Relaxed surfaces of CuIr7Ge8 (Pm)

Miller indices refer to the conventional cell with roughly a = 5.6 Å, b = 7.1 Å, c = 6.2 Å, beta = 90.1°. A slab's termination, or an adsorbate's site, needn't be the most stable one. Unless it was free, the lattice is the bulk crystal's, which may come from another functional.

A (021) slab (3 Cu, 24 Ge and 21 Ir atoms), relaxed in RPBE with the first 28 atoms held:
48
Lattice="5.6132 0 0 -0.0601 14.6033 0 0 0 22.7749" pbc="T T F"
Ge 4.524 5.885 6.029
Ge 3.781 9.636 6.086
Ge 3.876 2.31 6.193
Ge 4.577 13.221 6.191
Ir 2.8 0.194 6.879
Ir 0.076 3.886 6.881
Ir 2.855 7.479 6.89
Ir 0.016 11.09 6.988
Ir 2.854 4.395 7.101
Cu -0.022 8.092 7.109
Ir 2.805 11.672 7.08
Ir 5.6 0.698 7.159
Ge 1.715 2.285 7.975
Ge 1.108 5.965 7.981
Ge 1.771 9.556 7.996
Ge 1.088 13.233 7.966
Ge 3.842 0.434 9.078
Ge 4.573 4.021 9.074
Ge 3.812 7.707 9.127
Ge 4.387 11.326 9.075
Ir -0.03 9.317 9.925
Ir 2.802 5.599 9.986
Ir 2.726 12.916 9.995
Ir 0 1.929 10.075
Ir 2.8 2.5 10.236
Ir 5.586 6.098 10.274
Ir 2.77 9.742 10.339
Cu 5.517 13.521 10.345
Ge 1.102 4.038 11.144
Ge 1.766 0.393 11.157
Ge 1.638 7.656 11.188
Ge 1.08 11.318 11.185
Ge 4.46 2.186 12.289
Ge 3.816 5.815 12.279
Ge 4.494 9.422 12.261
Ge 3.795 13.104 12.3
Ir 0.03 0.089 13.094
Ir 2.636 3.697 13.131
Ir -0.015 7.3 13.209
Ir 2.71 10.993 13.193
Ir 5.494 11.547 13.303
Ir 2.836 0.606 13.35
Cu 5.47 4.302 13.399
Ir 2.794 7.899 13.351
Ge 1.766 5.8 14.133
Ge 0.955 9.435 14.085
Ge 1.688 13.086 14.069
Ge 1.034 2.091 14.183

A (021) slab with H added as an adsorbate (3 Cu, 24 Ge, 1 H and 21 Ir atoms), relaxed in RPBE with the first 28 atoms held:
49
Lattice="5.6132 0 0 -0.0601 14.6033 0 0 0 22.7749" pbc="T T F"
Ge 4.524 5.885 6.029
Ge 3.781 9.636 6.086
Ge 3.876 2.31 6.193
Ge 4.577 13.221 6.191
Ir 2.8 0.194 6.879
Ir 0.076 3.886 6.881
Ir 2.855 7.479 6.89
Ir 0.016 11.09 6.988
Ir 2.854 4.395 7.101
Cu -0.022 8.092 7.109
Ir 2.805 11.672 7.08
Ir 5.6 0.698 7.159
Ge 1.715 2.285 7.975
Ge 1.108 5.965 7.981
Ge 1.771 9.556 7.996
Ge 1.088 13.233 7.966
Ge 3.842 0.434 9.078
Ge 4.573 4.021 9.074
Ge 3.812 7.707 9.127
Ge 4.387 11.326 9.075
Ir -0.03 9.317 9.925
Ir 2.802 5.599 9.986
Ir 2.726 12.916 9.995
Ir 0 1.929 10.075
Ir 2.8 2.5 10.236
Ir 5.586 6.098 10.274
Ir 2.77 9.742 10.339
Cu 5.517 13.521 10.345
Ge 1.766 0.393 11.157
Ge 1.1 4.034 11.15
Ge 1.658 7.65 11.167
Ge 1.083 11.321 11.186
Ge 4.462 2.179 12.284
Ge 3.832 5.794 12.26
Ge 4.485 9.425 12.256
Ge 3.801 13.114 12.291
Ir 0.034 0.084 13.091
Ir 2.633 3.688 13.138
Ir 2.735 11.009 13.188
Ir 5.572 7.329 13.316
Ir 5.506 11.562 13.309
Ir 2.838 0.615 13.351
Cu 5.447 4.272 13.415
Ir 2.758 7.856 13.428
Ge 1.73 5.751 14.142
Ge 0.988 9.477 14.087
Ge 1.703 13.093 14.071
Ge 1.034 2.078 14.204
H 4.259 7.523 14.439

A (021) slab with H added as an adsorbate (3 Cu, 24 Ge, 1 H and 21 Ir atoms), relaxed in RPBE with the first 28 atoms held:
49
Lattice="5.6132 0 0 -0.0601 14.6033 0 0 0 22.7749" pbc="T T F"
Ge 1.036 2.08 6.074
Ge 1.766 5.79 6.14
Ge 0.952 9.419 6.19
Ge 1.691 13.07 6.185
Ir 2.852 0.594 6.886
Cu 5.464 4.29 6.851
Ir 2.795 7.888 6.923
Ir 5.486 11.537 6.95
Ir 2.64 3.684 7.134
Ir -0.011 7.289 7.076
Ir 2.703 10.984 7.083
Ir 0.04 0.077 7.167
Ge 4.46 2.17 7.984
Ge 3.817 5.802 7.996
Ge 4.49 9.412 8.014
Ge 3.798 13.094 7.968
Ge 1.805 0.397 9.075
Ge 1.078 4.038 9.097
Ge 1.664 7.654 9.101
Ge 1.048 11.326 9.074
Ir 2.77 9.742 9.936
Cu 5.517 13.521 9.93
Ir 2.8 2.5 10.039
Ir 5.586 6.098 10.001
Ir 0 1.929 10.2
Ir 2.802 5.599 10.289
Ir -0.03 9.317 10.35
Ir 2.726 12.916 10.28
Ge 3.852 7.704 11.103
Ge 3.862 0.427 11.183
Ge 4.538 4.029 11.195
Ge 4.344 11.292 11.22
Ge 1.688 2.25 12.272
Ge 1.101 5.941 12.276
Ge 1.77 9.539 12.269
Ge 1.075 13.192 12.297
Ir 5.605 0.656 13.114
Cu -0.018 8.072 13.156
Ir 2.796 11.648 13.214
Ir 2.82 4.328 13.257
Ir 2.851 7.464 13.34
Ir 0.011 11.056 13.289
Ir 2.795 0.155 13.376
Ir 0.03 3.897 13.48
Ge 3.896 2.236 14.082
Ge 4.576 13.188 14.088
Ge 3.778 9.608 14.188
Ge 4.496 5.907 14.256
H 1.576 4.053 14.453

A (021) slab with H added as an adsorbate (3 Cu, 24 Ge, 1 H and 21 Ir atoms), relaxed in RPBE with the first 28 atoms held:
49
Lattice="5.6132 0 0 -0.0601 14.6033 0 0 0 22.7749" pbc="T T F"
Ge 1.036 2.08 6.074
Ge 1.766 5.79 6.14
Ge 0.952 9.419 6.19
Ge 1.691 13.07 6.185
Ir 2.852 0.594 6.886
Cu 5.464 4.29 6.851
Ir 2.795 7.888 6.923
Ir 5.486 11.537 6.95
Ir 2.64 3.684 7.134
Ir -0.011 7.289 7.076
Ir 2.703 10.984 7.083
Ir 0.04 0.077 7.167
Ge 4.46 2.17 7.984
Ge 3.817 5.802 7.996
Ge 4.49 9.412 8.014
Ge 3.798 13.094 7.968
Ge 1.805 0.397 9.075
Ge 1.078 4.038 9.097
Ge 1.664 7.654 9.101
Ge 1.048 11.326 9.074
Ir 2.77 9.742 9.936
Cu 5.517 13.521 9.93
Ir 2.8 2.5 10.039
Ir 5.586 6.098 10.001
Ir 0 1.929 10.2
Ir 2.802 5.599 10.289
Ir -0.03 9.317 10.35
Ir 2.726 12.916 10.28
Ge 3.855 7.704 11.094
Ge 3.863 0.425 11.173
Ge 4.552 4.032 11.166
Ge 4.342 11.289 11.22
Ge 1.68 2.252 12.287
Ge 1.08 5.941 12.276
Ge 1.774 9.521 12.269
Ge 1.079 13.18 12.299
Ir 5.608 0.635 13.107
Cu -0.02 8.065 13.164
Ir 2.795 11.63 13.214
Ir 2.762 4.345 13.267
Ir 2.859 7.439 13.317
Ir 0.012 11.039 13.283
Ir 2.803 0.15 13.369
Ir 0.005 3.876 13.38
Ge 3.898 2.241 14.034
Ge 4.575 13.17 14.079
Ge 3.777 9.583 14.185
Ge 4.533 5.892 14.275
H 2.277 4.3 14.788
